Relaxed surfaces of FeS2 (I-42d)

Miller indices refer to the conventional cell with roughly a = 5.2 Å, c = 9.2 Å. A slab's termination, or an adsorbate's site, needn't be the most stable one. Unless it was free, the lattice is the bulk crystal's, which may come from another functional.

A (114) slab (12 Fe and 24 S atoms, net moment 0.7 μB), relaxed in r2SCAN+rVV10 with the first 18 atoms held:
36
Lattice="7.0892 0 0 3.5446 8.607 0 0 0 27.1785" pbc="T T F"
Fe 8.861 5.599 11.086
S 8.886 7.729 11.102
S 5.292 7.773 11.072
S 3.57 2.008 12.076
S 7.064 1.963 12.106
Fe 3.545 8.441 12.091
Fe 5.317 2.675 13.095
S 5.342 4.805 13.11
S 8.837 4.849 13.08
Fe 7.089 5.516 14.099
S 7.064 7.646 14.114
S 3.57 7.69 14.084
S 1.797 1.88 15.119
S 5.292 1.925 15.088
Fe 5.317 8.357 15.103
Fe 3.545 2.592 16.107
S 3.52 4.721 16.123
S 7.114 4.766 16.092
S 4.917 6.115 7.43
S 7.468 8.397 8.318
S 5.471 2.479 8.784
Fe 5.318 4.579 8.879
Fe 6.083 6.972 9.016
S 1.996 2.054 9.373
S 7.36 5.179 9.519
Fe 3.798 2.926 10.097
Fe 3.258 0.512 10.278
S 3.765 5.01 10.382
S 8.703 7.705 16.309
Fe 8.869 5.636 16.91
S 4.796 7.903 17.198
Fe 9.932 7.904 18.033
S 3.932 1.683 18.119
S 5.904 1.474 18.346
S 2.735 5.762 18.96
S 8.807 7.286 19.849

A (001) slab (6 Fe and 12 S atoms, net moment 1.1 μB), relaxed in r2SCAN+rVV10 with the first 6 atoms held:
18
Lattice="5.0149 0 0 0.0042 5.0149 0 0 0 27.5392" pbc="T T F"
Fe 2.51 2.507 11.942
S 1.292 1.255 13.161
S 3.728 3.76 13.161
Fe 2.507 0 14.378
S 3.761 1.217 15.597
S 1.258 3.798 15.597
S 1.163 1.266 8.046
S 3.856 3.749 8.046
Fe 0 0 9.278
Fe 0.002 2.507 9.319
S 3.8 1.269 10.62
S 1.219 3.746 10.62
Fe 0 0 16.817
S 1.21 1.258 18.103
S 3.81 3.757 18.103
Fe 0.002 2.507 19.281
S 3.35 1.967 20.667
S 1.669 3.048 20.667
